Relaxed surfaces of Fe3Co4Mn2 (I4/mmm)

Miller indices refer to the conventional cell with roughly a = 2.9 Å, c = 25.7 Å. A slab's termination, or an adsorbate's site, needn't be the most stable one. Unless it was free, the lattice is the bulk crystal's, which may come from another functional.

A (001) slab (8 Co, 6 Fe and 4 Mn atoms), relaxed in r2SCAN:
18
Lattice="2.8683 0 0 0 2.8683 0 0 0 38.531" pbc="T T F"
Mn 0 0 7.143
Co 1.434 1.434 8.638
Fe 0 0 9.997
Co 1.434 1.434 11.421
Fe 0 0 12.817
Co 1.434 1.434 14.217
Fe 0 0 15.639
Co 1.434 1.434 17.005
Mn 0 0 18.487
Mn 1.434 1.434 20.044
Co 0 0 21.526
Fe 1.434 1.434 22.892
Co 0 0 24.314
Fe 1.434 1.434 25.714
Co 0 0 27.11
Fe 1.434 1.434 28.534
Co 0 0 29.894
Mn 1.434 1.434 31.387
